Relaxed structures from a DFT study of Sn on W's site beside a vacancy of Se in free-standing monolayer 2H-WSe2

They can include metastable forms and reference structures, such as a clean host or a free molecule. Learned potentials proposed many of the starting structures, and made any amorphous part.

A slab (Se71SnW35, charge -1, net moment 1 μB), relaxed in HSE06:
107
Lattice="19.7233 0 0 -9.8616 17.0809 0 0 0 19" pbc="T T F"
Se -0.001 2.13 7.588
Se -1.673 4.786 7.92
Se 1.673 4.785 7.921
Se 3.297 1.91 7.971
Se 6.573 1.905 8.042
Se 13.15 1.905 8.041
Se 16.425 1.911 7.97
Se 4.942 4.753 8.025
Se 14.78 4.754 8.024
Se -3.294 7.6 8.021
Se 0 7.63 7.986
Se 3.294 7.599 8.022
Se -1.644 10.452 8.029
Se 1.645 10.452 8.03
Se -6.524 13.244 8.022
Se 6.525 13.245 8.023
Se -3.274 13.287 8.048
Se 0 13.293 8.041
Se 3.275 13.287 8.049
Se -4.919 16.125 8.029
Se -1.64 16.139 8.045
Se 1.64 16.139 8.045
Se 4.92 16.126 8.029
Se 9.861 1.907 8.056
Se 8.22 4.748 8.058
Se 11.502 4.748 8.058
Se 6.579 7.595 8.053
Se 9.861 7.594 8.068
Se 13.144 7.595 8.053
Se -4.923 10.428 8.052
Se 4.924 10.428 8.053
Se 8.22 10.44 8.066
Se 11.504 10.44 8.066
Se 9.862 13.315 8.108
Se -8.187 16.066 8.054
Se 8.191 16.069 8.057
W -1.56 2.893 9.51
W 1.558 2.892 9.51
W 0 5.693 9.597
W 6.571 -0.001 9.699
W 9.862 0.006 9.711
W 13.153 0 9.699
W 3.323 0.051 9.66
W 16.4 0.053 9.661
Sn -0.001 0.434 9.723
W 8.209 2.849 9.714
W 11.513 2.849 9.714
W 4.904 2.862 9.677
W 14.818 2.862 9.676
W -3.271 5.69 9.666
W 3.27 5.689 9.667
W 6.567 5.696 9.709
W 9.861 5.692 9.723
W 13.156 5.697 9.708
W -4.92 8.528 9.706
W -1.64 8.541 9.674
W 1.64 8.541 9.675
W 4.92 8.528 9.707
W 8.212 8.541 9.725
W 11.511 8.541 9.725
W -6.554 11.377 9.72
W -3.276 11.385 9.705
W 0 11.389 9.696
W 3.276 11.385 9.706
W 6.555 11.378 9.721
W 9.862 11.382 9.73
W -8.097 14.175 9.72
W -4.924 14.224 9.708
W -1.636 14.241 9.706
W 1.636 14.241 9.707
W 4.925 14.225 9.708
W 8.098 14.175 9.721
Se 3.149 1.946 11.279
Se 16.573 1.947 11.279
Se -1.576 4.684 11.268
Se 1.575 4.683 11.268
Se 4.898 4.742 11.348
Se 14.825 4.742 11.347
Se -3.259 7.566 11.345
Se 0 7.556 11.309
Se 3.258 7.566 11.346
Se 9.863 13.325 11.344
Se 6.535 1.904 11.356
Se 9.861 1.902 11.373
Se 13.188 1.904 11.356
Se 8.206 4.743 11.376
Se 11.517 4.743 11.376
Se 6.56 7.586 11.377
Se 9.862 7.59 11.383
Se 13.163 7.586 11.376
Se -4.907 10.419 11.371
Se -1.634 10.423 11.355
Se 1.634 10.424 11.355
Se 4.908 10.419 11.372
Se 8.211 10.439 11.386
Se 11.513 10.439 11.386
Se -6.513 13.249 11.411
Se -3.272 13.287 11.366
Se 0 13.283 11.366
Se 3.273 13.287 11.367
Se 6.514 13.25 11.412
Se -8.159 16.088 11.36
Se -1.649 16.141 11.367
Se 1.65 16.141 11.367
Se 8.16 16.09 11.361
Se -4.947 16.156 11.352
Se 4.947 16.157 11.352

A slab (Se71SnW35, charge -2), relaxed in r2SCAN+rVV10:
107
Lattice="19.7951 0 0 -9.8975 17.143 0 0 0 19" pbc="T T F"
Se -0.001 2.147 7.584
Se -1.679 4.818 7.913
Se 1.678 4.818 7.913
Se 3.297 1.911 7.974
Se 6.59 1.908 8.045
Se 13.204 1.908 8.045
Se 16.496 1.912 7.974
Se 4.956 4.769 8.024
Se 14.838 4.77 8.024
Se -3.306 7.634 8.021
Se 3.305 7.633 8.021
Se 0 7.666 7.984
Se -1.649 10.495 8.031
Se 1.649 10.495 8.031
Se -6.559 13.298 8.031
Se 0 13.344 8.042
Se 6.56 13.299 8.032
Se -4.944 16.178 8.025
Se -1.649 16.197 8.048
Se 1.65 16.197 8.049
Se 4.945 16.178 8.026
Se 9.897 1.91 8.058
Se 8.248 4.761 8.06
Se 11.546 4.762 8.06
Se 6.6 7.621 8.056
Se 9.897 7.619 8.069
Se 13.194 7.622 8.056
Se -4.939 10.468 8.051
Se 4.939 10.468 8.051
Se 8.244 10.476 8.073
Se 11.55 10.475 8.073
Se -3.291 13.335 8.053
Se 3.292 13.336 8.054
Se 9.897 13.338 8.098
Se -8.243 16.127 8.071
Se 8.249 16.13 8.077
W -1.555 2.924 9.507
W 1.553 2.924 9.507
W 0 5.723 9.596
W 3.336 0.037 9.664
W 9.897 0.004 9.716
W 16.459 0.039 9.666
Sn 0.002 0.462 9.737
W 4.913 2.87 9.678
W 8.237 2.854 9.718
W 11.557 2.854 9.718
W 14.881 2.871 9.679
W -3.281 5.718 9.667
W 3.28 5.717 9.667
W 6.586 5.713 9.712
W 9.897 5.711 9.727
W 13.207 5.714 9.712
W -4.935 8.563 9.711
W -1.645 8.577 9.678
W 1.645 8.577 9.678
W 4.934 8.563 9.711
W 8.242 8.566 9.73
W 11.552 8.566 9.73
W -6.565 11.421 9.726
W -3.289 11.423 9.711
W 0 11.434 9.701
W 3.289 11.424 9.711
W 6.565 11.421 9.726
W 9.897 11.426 9.736
W -8.164 14.209 9.727
W 8.164 14.21 9.728
W -4.946 14.278 9.714
W -1.642 14.291 9.712
W 1.643 14.291 9.712
W 4.947 14.279 9.715
W -3.312 17.137 9.704
W 3.311 17.137 9.704
Se 3.145 1.948 11.277
Se 16.649 1.949 11.278
Se -1.581 4.711 11.274
Se 1.579 4.71 11.274
Se 0 7.589 11.315
Se 6.55 1.908 11.36
Se 9.897 1.907 11.38
Se 13.244 1.909 11.36
Se 4.91 4.757 11.352
Se 8.233 4.757 11.381
Se 11.561 4.757 11.381
Se 14.884 4.758 11.353
Se -3.269 7.598 11.353
Se 3.268 7.597 11.352
Se 6.581 7.611 11.382
Se 9.897 7.615 11.391
Se 13.213 7.612 11.382
Se -4.923 10.458 11.383
Se -1.639 10.465 11.363
Se 1.639 10.465 11.363
Se 4.923 10.458 11.383
Se 8.235 10.474 11.39
Se 11.56 10.474 11.39
Se -6.547 13.302 11.414
Se -3.288 13.335 11.373
Se 0 13.333 11.376
Se 3.288 13.335 11.374
Se 6.548 13.303 11.416
Se 9.898 13.346 11.368
Se -8.215 16.146 11.357
Se 8.215 16.149 11.36
Se -4.973 16.21 11.365
Se -1.659 16.199 11.374
Se 1.659 16.199 11.374
Se 4.972 16.211 11.367

A slab (Se71SnW35, charge -2), relaxed in HSE06:
107
Lattice="19.7233 0 0 -9.8616 17.0809 0 0 0 19" pbc="T T F"
Se -0.001 2.144 7.591
Se -1.672 4.798 7.92
Se 1.673 4.797 7.921
Se 3.291 1.907 7.979
Se 16.432 1.907 7.978
Se 4.94 4.755 8.03
Se 14.783 4.755 8.029
Se -3.294 7.606 8.027
Se 0 7.639 7.989
Se 3.294 7.606 8.028
Se -1.643 10.457 8.037
Se 1.644 10.457 8.037
Se -6.539 13.251 8.037
Se 0 13.296 8.048
Se 6.539 13.252 8.038
Se -4.925 16.121 8.029
Se 4.926 16.121 8.029
Se 6.568 1.903 8.051
Se 9.861 1.904 8.063
Se 13.154 1.903 8.05
Se 8.219 4.746 8.067
Se 11.504 4.746 8.066
Se 6.577 7.594 8.062
Se 9.861 7.591 8.075
Se 13.146 7.594 8.062
Se -4.921 10.431 8.056
Se 4.922 10.431 8.057
Se 8.214 10.435 8.078
Se 11.509 10.435 8.078
Se -3.28 13.288 8.058
Se 3.281 13.288 8.058
Se 9.862 13.283 8.097
Se -8.214 16.07 8.072
Se -1.642 16.139 8.054
Se 1.643 16.139 8.054
Se 8.219 16.073 8.077
W -1.555 2.909 9.51
W 1.554 2.909 9.51
W 0 5.704 9.599
W 3.325 0.043 9.664
W 9.862 0.005 9.718
W 16.398 0.044 9.665
Sn 0.002 0.446 9.732
W 8.209 2.846 9.721
W 11.514 2.846 9.72
W 4.897 2.864 9.681
W 14.826 2.864 9.68
W -3.27 5.697 9.67
W 3.27 5.696 9.67
W 6.564 5.694 9.715
W 9.862 5.691 9.73
W 13.159 5.694 9.715
W -4.917 8.533 9.713
W -1.639 8.547 9.68
W 1.639 8.547 9.68
W 4.917 8.533 9.714
W 8.212 8.534 9.732
W 11.511 8.534 9.732
W -6.542 11.379 9.727
W -3.278 11.383 9.713
W 0 11.394 9.703
W 3.278 11.383 9.713
W 6.542 11.379 9.727
W 9.862 11.381 9.737
W -8.145 14.156 9.725
W -4.929 14.229 9.714
W -1.637 14.24 9.714
W 1.637 14.24 9.714
W 4.93 14.23 9.715
W 8.145 14.156 9.727
W -3.298 17.076 9.705
W 3.298 17.076 9.705
Se 3.14 1.942 11.277
Se 16.583 1.943 11.277
Se -1.574 4.692 11.271
Se 1.574 4.692 11.272
Se 0 7.561 11.314
Se 6.528 1.902 11.358
Se 9.862 1.901 11.379
Se 13.195 1.902 11.358
Se 4.893 4.742 11.353
Se 8.204 4.741 11.381
Se 11.519 4.741 11.381
Se 14.83 4.742 11.352
Se -3.257 7.57 11.35
Se 3.257 7.57 11.351
Se 6.557 7.585 11.381
Se 9.862 7.588 11.391
Se 13.166 7.585 11.381
Se -4.906 10.421 11.381
Se -1.633 10.427 11.361
Se 1.633 10.427 11.361
Se 4.906 10.421 11.381
Se 8.205 10.435 11.388
Se 11.518 10.435 11.388
Se -6.528 13.258 11.408
Se -3.279 13.288 11.371
Se 0 13.286 11.373
Se 3.279 13.289 11.371
Se 6.528 13.258 11.409
Se 9.862 13.293 11.366
Se -8.186 16.093 11.352
Se -1.653 16.14 11.372
Se 1.653 16.141 11.372
Se 8.186 16.095 11.353
Se -4.956 16.154 11.362
Se 4.956 16.155 11.362

A slab (Se71SnW35, charge +2), relaxed in HSE06:
107
Lattice="19.7233 0 0 -9.8616 17.0809 0 0 0 19" pbc="T T F"
Se 3.272 1.902 7.593
Se 0.002 1.958 7.646
Se 1.658 4.857 7.594
Se -6.502 13.202 7.649
Se -8.07 16.024 7.635
Se -4.804 16.081 7.603
Se 6.594 1.911 7.67
Se 9.879 1.91 7.732
Se -1.678 4.731 7.694
Se 4.935 4.766 7.68
Se 8.224 4.758 7.722
Se -3.3 7.579 7.745
Se -0.013 7.61 7.72
Se 3.297 7.619 7.718
Se 6.577 7.607 7.727
Se 13.141 7.588 7.746
Se -4.924 10.411 7.738
Se -1.634 10.433 7.723
Se 11.493 10.437 7.744
Se 1.653 10.451 7.733
Se -3.244 13.255 7.706
Se 0.028 13.283 7.733
Se -1.592 16.13 7.703
Se 13.156 1.906 7.78
Se 16.421 1.89 7.829
Se 14.778 4.738 7.774
Se 11.506 4.75 7.753
Se 9.858 7.599 7.751
Se 4.936 10.453 7.763
Se 8.209 10.451 7.758
Se 3.303 13.304 7.781
Se 6.547 13.3 7.793
Se 9.814 13.326 7.774
Se 1.671 16.141 7.755
Se 4.971 16.156 7.835
Se 8.358 16.173 8.078
W 1.574 2.998 9.171
W -6.458 17.013 9.209
W 6.592 0.004 9.331
W 4.908 2.843 9.299
W -0.011 5.663 9.348
W -8.099 14.165 9.296
W -4.911 14.229 9.334
W 9.868 0.011 9.394
W 8.205 2.849 9.372
W -1.639 2.921 9.413
W 11.497 2.858 9.422
W -3.277 5.688 9.418
W 3.27 5.686 9.352
W 6.561 5.698 9.375
W 9.853 5.696 9.405
W 13.137 5.709 9.425
W -1.652 8.544 9.392
W 1.646 8.544 9.384
W 4.934 8.531 9.401
W 8.206 8.545 9.412
W 11.509 8.547 9.412
W 14.786 8.526 9.411
W -6.569 11.388 9.391
W -3.273 11.375 9.387
W 0.002 11.382 9.397
W 3.278 11.387 9.422
W 6.577 11.392 9.441
W 9.86 11.392 9.415
W -1.627 14.236 9.376
W 1.64 14.243 9.421
W 13.136 0.011 9.451
W 14.77 2.87 9.465
W 4.927 14.237 9.482
W 8.117 14.172 9.528
W 16.379 0.057 9.564
Sn 19.353 0.567 10.151
Se 3.136 1.871 10.841
Se -8.144 16.149 10.908
Se 6.524 1.899 10.997
Se 1.606 4.7 11
Se 4.903 4.706 11.003
Se 8.192 4.738 11.046
Se 0.002 7.568 11.028
Se 3.277 7.565 11.04
Se -6.525 13.3 11.044
Se -3.282 13.294 11.027
Se 9.924 13.327 11.046
Se -4.912 16.142 10.985
Se -1.655 16.142 11.031
Se 9.829 1.907 11.06
Se 13.115 1.916 11.114
Se -1.601 4.759 11.088
Se 11.485 4.757 11.083
Se 14.78 4.784 11.098
Se -3.279 7.594 11.071
Se 6.563 7.572 11.066
Se 9.854 7.591 11.07
Se 13.143 7.603 11.088
Se -4.922 10.438 11.057
Se -1.641 10.434 11.062
Se 1.631 10.423 11.068
Se 4.916 10.411 11.078
Se 8.229 10.431 11.089
Se 11.512 10.447 11.071
Se -0.015 13.282 11.063
Se 3.249 13.274 11.103
Se 1.61 16.139 11.088
Se 16.439 1.998 11.159
Se 6.502 13.214 11.176
Se 4.852 16.144 11.162
Se 7.962 15.961 11.407

A slab (Se71SnW35, charge +2), relaxed in HSE06:
107
Lattice="19.7233 0 0 -9.8616 17.0809 0 0 0 19" pbc="T T F"
Se 0 2.174 7.578
Se -1.692 4.86 7.796
Se 1.692 4.857 7.797
Se 3.283 1.877 7.901
Se 16.44 1.877 7.899
Se 4.948 4.746 7.942
Se 14.775 4.746 7.941
Se -3.308 7.621 7.943
Se 3.309 7.62 7.944
Se 0 7.664 7.9
Se 6.576 1.902 7.96
Se 9.862 1.908 7.973
Se 13.147 1.902 7.959
Se 8.222 4.75 7.978
Se 11.501 4.75 7.978
Se 6.587 7.6 7.975
Se 9.862 7.595 7.993
Se 13.137 7.6 7.975
Se -4.936 10.441 7.987
Se 4.937 10.441 7.987
Se 8.225 10.443 8.014
Se 11.499 10.443 8.014
Se -1.65 10.469 7.957
Se 1.65 10.468 7.957
Se -6.562 13.269 8.016
Se -3.286 13.29 7.992
Se 0 13.298 7.971
Se 3.286 13.289 7.991
Se 6.562 13.269 8.015
Se -4.894 16.108 7.963
Se -1.638 16.139 7.978
Se 1.637 16.139 7.978
Se 4.892 16.107 7.961
Se 9.862 13.307 8.067
Se -8.241 16.134 8.138
Se 8.239 16.135 8.136
W -1.549 2.987 9.372
W 1.55 2.984 9.375
W 0 5.703 9.497
W 6.572 0.01 9.636
W 9.862 0.016 9.64
W 13.151 0.01 9.635
W 8.21 2.847 9.637
W 11.513 2.847 9.637
W 4.905 2.85 9.595
W 14.819 2.85 9.593
W -3.27 5.692 9.58
W 3.271 5.691 9.581
W 6.564 5.699 9.631
W 9.862 5.692 9.648
W 13.159 5.699 9.63
W 4.934 8.533 9.636
W 14.79 8.533 9.636
W -1.646 8.555 9.596
W 1.646 8.555 9.596
W -3.282 11.386 9.645
W 0 11.395 9.629
W 3.283 11.386 9.645
W -1.635 14.24 9.644
W 1.635 14.24 9.644
W -6.486 17.07 9.634
W 6.486 17.068 9.63
W 8.215 8.534 9.661
W 11.509 8.534 9.661
W -6.562 11.372 9.673
W 6.562 11.373 9.673
W 9.862 11.385 9.694
W -8.166 14.175 9.728
W -4.918 14.24 9.669
W 4.919 14.24 9.668
W 8.166 14.174 9.727
Sn 0.004 0.355 10.037
Se 3.106 1.96 11.174
Se 16.62 1.959 11.17
Se -1.569 4.714 11.182
Se 1.569 4.714 11.183
Se 0 7.562 11.223
Se 6.536 1.916 11.288
Se 9.862 1.91 11.305
Se 13.188 1.916 11.287
Se 4.896 4.736 11.264
Se 8.205 4.744 11.3
Se 11.518 4.744 11.3
Se 14.828 4.735 11.264
Se -3.263 7.57 11.267
Se 3.264 7.57 11.267
Se 6.561 7.578 11.313
Se 9.862 7.578 11.321
Se 13.163 7.577 11.312
Se -4.906 10.412 11.317
Se -1.633 10.424 11.29
Se 1.633 10.425 11.29
Se 4.907 10.412 11.317
Se 8.206 10.416 11.339
Se 11.517 10.416 11.34
Se -3.263 13.281 11.315
Se 0 13.284 11.307
Se 3.263 13.281 11.314
Se -1.639 16.147 11.301
Se 1.639 16.147 11.301
Se -4.884 16.15 11.332
Se 4.885 16.15 11.331
Se -6.509 13.235 11.364
Se 6.51 13.236 11.364
Se 9.861 13.266 11.377
Se -8.053 16.057 11.422
Se 8.055 16.058 11.419

A slab (Se71SnW35, charge +1, net moment 1 μB), relaxed in HSE06:
107
Lattice="19.7233 0 0 -9.8616 17.0809 0 0 0 19" pbc="T T F"
Se 16.464 1.891 7.639
Se 0.021 2.044 7.588
Se -1.656 4.869 7.627
Se 13.137 1.9 7.725
Se 1.69 4.764 7.712
Se 14.793 4.757 7.728
Se 6.534 13.221 7.739
Se 8.113 16.033 7.717
Se 4.818 16.076 7.672
Se 3.303 1.894 7.85
Se 6.566 1.906 7.824
Se 9.849 1.906 7.785
Se 4.949 4.744 7.811
Se 8.22 4.747 7.804
Se 11.504 4.752 7.777
Se -3.299 7.624 7.76
Se 0.012 7.63 7.752
Se 3.303 7.593 7.787
Se 6.585 7.59 7.801
Se 9.867 7.594 7.803
Se 13.147 7.603 7.781
Se 1.636 10.445 7.774
Se 4.925 10.418 7.789
Se 8.227 10.431 7.808
Se 11.511 10.442 7.819
Se -4.94 10.455 7.808
Se -1.657 10.461 7.78
Se -3.314 13.308 7.827
Se -0.027 13.289 7.783
Se 3.253 13.26 7.764
Se 9.901 13.289 7.848
Se -1.674 16.141 7.804
Se 1.599 16.128 7.761
Se -6.578 13.308 7.853
Se -4.981 16.151 7.867
Se -8.391 16.184 8.071
W -1.549 2.995 9.188
W 14.828 2.833 9.345
W 6.492 16.997 9.263
W 9.853 0.008 9.446
W 13.137 0.001 9.391
W 11.524 2.842 9.425
W 1.626 2.945 9.408
W -3.263 5.69 9.39
W 0.015 5.683 9.371
W 13.17 5.691 9.424
W -1.646 8.549 9.424
W 1.649 8.549 9.434
W 14.792 8.535 9.447
W -0.006 11.389 9.444
W 3.276 11.378 9.441
W 1.628 14.234 9.431
W 4.909 14.228 9.401
W 8.146 14.157 9.41
W 6.572 0.008 9.491
W 4.943 2.874 9.497
W 8.226 2.853 9.469
W 3.28 5.696 9.453
W 6.584 5.704 9.471
W 9.873 5.692 9.457
W 4.934 8.533 9.46
W 8.22 8.537 9.469
W 11.517 8.533 9.467
W -6.57 11.386 9.492
W -3.287 11.39 9.467
W 6.558 11.375 9.454
W 9.861 11.372 9.485
W -4.939 14.244 9.522
W -1.646 14.243 9.467
W 3.325 0.055 9.58
W -8.172 14.176 9.582
Sn 0.336 0.552 10.046
Se 16.62 1.874 10.874
Se 13.211 1.897 11.05
Se -1.59 4.699 11.02
Se 14.835 4.699 11.045
Se 4.93 16.145 11.043
Se 8.179 16.143 10.977
Se 9.893 1.904 11.11
Se 11.538 4.733 11.095
Se 1.595 4.76 11.108
Se 4.934 4.779 11.138
Se 8.235 4.751 11.129
Se -3.271 7.564 11.081
Se -0.003 7.571 11.065
Se 3.274 7.594 11.112
Se 6.576 7.596 11.134
Se 9.872 7.581 11.126
Se 13.168 7.566 11.113
Se -4.914 10.413 11.13
Se -1.636 10.426 11.11
Se 1.636 10.436 11.106
Se 4.913 10.433 11.117
Se 8.201 10.429 11.133
Se 11.508 10.417 11.145
Se -3.264 13.28 11.145
Se 0.007 13.285 11.112
Se 3.279 13.291 11.086
Se 6.522 13.282 11.11
Se 9.811 13.274 11.141
Se -1.625 16.14 11.132
Se 1.655 16.141 11.084
Se 6.592 1.914 11.15
Se 3.249 1.997 11.166
Se -6.522 13.228 11.212
Se -4.883 16.151 11.195
Se -8.02 15.998 11.412

A slab (Se71SnW35, charge +1, net moment 1 μB), relaxed in HSE06:
107
Lattice="19.7233 0 0 -9.8616 17.0809 0 0 0 19" pbc="T T F"
Se 3.261 1.89 7.637
Se -0.02 2.044 7.586
Se 1.657 4.869 7.627
Se 6.587 1.899 7.725
Se -1.689 4.761 7.713
Se 4.931 4.756 7.728
Se -6.533 13.218 7.739
Se -8.112 16.031 7.714
Se -4.817 16.074 7.671
Se 9.875 1.904 7.786
Se 13.157 1.904 7.825
Se 16.419 1.892 7.849
Se 11.503 4.745 7.805
Se 14.776 4.741 7.812
Se 8.22 4.75 7.777
Se -3.303 7.591 7.788
Se -0.012 7.629 7.753
Se 3.299 7.623 7.761
Se 6.577 7.601 7.782
Se 9.857 7.592 7.805
Se 13.139 7.588 7.802
Se -4.925 10.415 7.79
Se -1.635 10.443 7.775
Se 8.212 10.44 7.82
Se 11.497 10.429 7.809
Se 1.658 10.459 7.781
Se 4.941 10.453 7.809
Se -3.253 13.258 7.765
Se 0.027 13.287 7.784
Se 3.314 13.305 7.829
Se 9.822 13.287 7.848
Se -1.599 16.126 7.762
Se 1.674 16.139 7.805
Se 6.578 13.305 7.854
Se 4.98 16.149 7.868
Se 8.391 16.182 8.071
W 1.55 2.993 9.188
W 4.896 2.831 9.345
W -6.491 16.995 9.261
W 6.586 -0.001 9.391
W 9.87 0.006 9.447
W 8.199 2.841 9.426
W -1.626 2.942 9.408
W -0.015 5.682 9.372
W 3.264 5.688 9.391
W 6.554 5.688 9.425
W -1.649 8.547 9.435
W 1.646 8.547 9.425
W 4.931 8.533 9.449
W -3.276 11.376 9.442
W 0.006 11.387 9.445
W -8.146 14.154 9.409
W -4.909 14.225 9.401
W -1.628 14.232 9.432
W 13.151 0.007 9.492
W 11.497 2.851 9.47
W 14.78 2.871 9.498
W -3.279 5.694 9.454
W 9.851 5.69 9.458
W 13.14 5.702 9.472
W 8.207 8.531 9.468
W 11.504 8.534 9.47
W 14.79 8.531 9.461
W -6.558 11.373 9.455
W 3.287 11.388 9.469
W 6.57 11.384 9.493
W 9.862 11.37 9.486
W 1.646 14.241 9.469
W 4.939 14.242 9.523
W 16.398 0.053 9.58
W 8.172 14.174 9.584
Sn 19.385 0.551 10.046
Se 3.104 1.872 10.873
Se 6.512 1.895 11.05
Se 1.59 4.696 11.02
Se 4.888 4.697 11.046
Se -8.181 16.142 10.974
Se -4.93 16.143 11.042
Se 9.83 1.902 11.11
Se 8.186 4.731 11.096
Se 11.489 4.748 11.13
Se -1.594 4.758 11.108
Se 14.791 4.777 11.138
Se -3.274 7.592 11.114
Se 0.003 7.569 11.066
Se 3.271 7.562 11.082
Se 6.555 7.563 11.114
Se 9.852 7.579 11.127
Se 13.148 7.594 11.135
Se -4.913 10.431 11.118
Se -1.636 10.434 11.107
Se 1.636 10.424 11.111
Se 4.914 10.411 11.131
Se 8.216 10.415 11.146
Se 11.522 10.427 11.133
Se -6.522 13.281 11.109
Se -3.28 13.29 11.086
Se -0.008 13.283 11.113
Se 3.264 13.278 11.146
Se 9.914 13.272 11.142
Se -1.655 16.139 11.084
Se 1.625 16.138 11.133
Se 13.131 1.912 11.151
Se 16.473 1.994 11.167
Se 6.522 13.226 11.213
Se 4.882 16.149 11.195
Se 8.021 15.996 11.414

A slab (Se71SnW35, net moment 2 μB), relaxed in HSE06:
107
Lattice="19.7233 0 0 -9.8616 17.0809 0 0 0 19" pbc="T T F"
Se -0.01 2.132 7.595
Se 16.431 1.89 7.938
Se -1.674 4.825 7.872
Se 1.674 4.781 7.898
Se 3.29 1.903 7.973
Se 6.567 1.903 8.021
Se 9.854 1.905 8.026
Se 13.143 1.902 8.005
Se 4.941 4.748 8.004
Se 8.217 4.746 8.031
Se 11.5 4.746 8.026
Se 14.781 4.752 7.986
Se -3.299 7.609 7.992
Se 0.004 7.637 7.959
Se 3.298 7.6 7.998
Se 6.579 7.593 8.026
Se 9.86 7.591 8.038
Se 13.142 7.593 8.022
Se -4.928 10.432 8.026
Se 4.93 10.432 8.026
Se 8.219 10.437 8.042
Se 11.504 10.434 8.041
Se -1.647 10.456 8.004
Se 1.645 10.454 8.003
Se -6.541 13.252 8.019
Se -3.284 13.29 8.029
Se -0.005 13.293 8.014
Se 3.277 13.284 8.024
Se 6.545 13.259 8.003
Se -4.928 16.127 8.018
Se -1.649 16.139 8.023
Se 1.627 16.137 8.017
Se 4.885 16.109 7.978
Se 9.865 13.296 8.075
Se -8.207 16.076 8.062
Se 8.2 16.111 8.06
W -1.551 2.942 9.452
W 1.556 2.907 9.511
W 14.817 2.857 9.635
W -3.273 5.69 9.632
W 0.002 5.696 9.57
W 3.269 5.688 9.645
W -1.641 8.544 9.647
W 1.643 8.545 9.649
W 6.498 17.074 9.623
W 3.322 0.039 9.667
W 6.567 0.001 9.683
W 9.855 0.008 9.684
W 8.208 2.847 9.69
W 11.51 2.845 9.682
W 4.908 2.861 9.664
W 6.566 5.696 9.685
W 9.861 5.691 9.694
W 13.159 5.692 9.675
W -4.926 8.53 9.678
W 4.925 8.531 9.681
W 8.212 8.537 9.699
W 11.51 8.534 9.698
W -6.56 11.373 9.699
W -3.281 11.385 9.682
W 0 11.391 9.671
W 3.28 11.383 9.68
W 6.559 11.385 9.696
W 9.863 11.375 9.709
W -8.133 14.167 9.719
W -4.929 14.229 9.696
W -1.64 14.24 9.684
W 1.633 14.239 9.679
W 4.927 14.237 9.679
W 8.138 14.172 9.7
W 3.285 17.079 9.667
Sn 0.113 0.423 9.796
Se 16.59 1.928 11.207
Se -1.578 4.696 11.241
Se 6.541 1.905 11.341
Se 9.862 1.903 11.348
Se 13.189 1.905 11.321
Se 3.157 1.954 11.275
Se 1.574 4.701 11.258
Se 4.9 4.746 11.329
Se 11.518 4.74 11.344
Se 14.827 4.733 11.313
Se -3.263 7.567 11.314
Se 0 7.561 11.282
Se 3.262 7.571 11.32
Se 13.163 7.578 11.348
Se -4.91 10.416 11.349
Se -1.635 10.424 11.33
Se 1.635 10.426 11.33
Se 4.913 10.424 11.347
Se -3.273 13.284 11.348
Se 0 13.282 11.343
Se 3.276 13.287 11.337
Se 9.856 13.296 11.347
Se -1.649 16.14 11.346
Se 1.642 16.14 11.338
Se 4.919 16.147 11.339
Se 8.161 16.125 11.327
Se -4.934 16.152 11.348
Se 8.208 4.743 11.351
Se 6.561 7.586 11.354
Se 9.861 7.585 11.358
Se 8.208 10.433 11.362
Se 11.513 10.426 11.365
Se -6.52 13.241 11.39
Se 6.526 13.264 11.381
Se -8.124 16.057 11.405

A slab (Se71SnW35, charge -1, net moment 1 μB), relaxed in HSE06:
107
Lattice="19.7233 0 0 -9.8616 17.0809 0 0 0 19" pbc="T T F"
Se 0.004 2.13 7.588
Se -1.668 4.785 7.92
Se 1.677 4.786 7.919
Se 3.302 1.912 7.969
Se 6.578 1.906 8.039
Se 13.155 1.906 8.041
Se 16.43 1.911 7.971
Se 4.947 4.755 8.022
Se 14.785 4.754 8.023
Se -3.29 7.601 8.02
Se 0.004 7.631 7.984
Se 3.299 7.601 8.02
Se -1.64 10.453 8.028
Se 1.649 10.453 8.028
Se -6.521 13.246 8.021
Se 6.529 13.246 8.023
Se -3.271 13.289 8.047
Se 0.005 13.295 8.04
Se 3.28 13.289 8.048
Se -4.915 16.127 8.027
Se -1.635 16.141 8.043
Se 1.645 16.141 8.044
Se 4.925 16.127 8.029
Se 9.866 1.908 8.054
Se 8.225 4.749 8.055
Se 11.508 4.749 8.056
Se 6.584 7.597 8.051
Se 9.866 7.595 8.066
Se 13.149 7.597 8.051
Se -4.919 10.429 8.051
Se 4.928 10.429 8.051
Se 8.224 10.442 8.065
Se 11.508 10.442 8.065
Se 9.866 13.317 8.108
Se -8.184 16.07 8.053
Se 8.194 16.069 8.056
W -1.554 2.893 9.51
W 1.564 2.893 9.509
W 0.004 5.694 9.596
W 6.575 0.001 9.697
W 9.866 0.007 9.709
W 13.157 0.001 9.699
W 3.327 0.054 9.658
W 16.405 0.054 9.661
Sn 0.004 0.433 9.724
W 4.909 2.864 9.674
W 8.214 2.85 9.712
W 11.518 2.85 9.712
W 14.823 2.864 9.676
W -3.266 5.69 9.665
W 3.275 5.691 9.664
W 6.572 5.698 9.706
W 9.866 5.694 9.721
W 13.16 5.698 9.707
W -4.916 8.529 9.705
W -1.635 8.543 9.673
W 1.644 8.543 9.673
W 4.925 8.529 9.705
W 8.216 8.543 9.723
W 11.516 8.543 9.723
W -6.55 11.379 9.719
W -3.272 11.386 9.704
W 0.004 11.39 9.695
W 3.28 11.386 9.705
W 6.559 11.379 9.72
W 9.866 11.384 9.729
W -8.093 14.177 9.72
W -4.92 14.226 9.706
W -1.632 14.242 9.705
W 1.64 14.242 9.705
W 4.929 14.225 9.708
W 8.102 14.176 9.722
Se 3.155 1.948 11.277
Se 16.578 1.948 11.28
Se -1.571 4.685 11.267
Se 1.581 4.685 11.266
Se 4.903 4.744 11.345
Se 14.829 4.744 11.346
Se -3.254 7.568 11.344
Se 0.005 7.557 11.308
Se 3.263 7.567 11.343
Se 9.867 13.326 11.344
Se -4.943 16.158 11.35
Se 6.54 1.905 11.354
Se 9.866 1.904 11.371
Se 13.192 1.906 11.355
Se 8.211 4.745 11.374
Se 11.521 4.745 11.374
Se 6.564 7.587 11.375
Se 9.866 7.591 11.381
Se 13.168 7.588 11.375
Se -4.903 10.421 11.37
Se -1.629 10.425 11.353
Se 1.638 10.425 11.354
Se 4.912 10.42 11.37
Se 8.215 10.44 11.385
Se 11.517 10.441 11.385
Se -6.509 13.251 11.41
Se -3.268 13.289 11.365
Se 0.004 13.284 11.364
Se 3.276 13.288 11.366
Se 6.517 13.25 11.412
Se -8.155 16.091 11.36
Se -1.645 16.142 11.365
Se 1.653 16.142 11.366
Se 8.162 16.089 11.363
Se 4.951 16.158 11.352
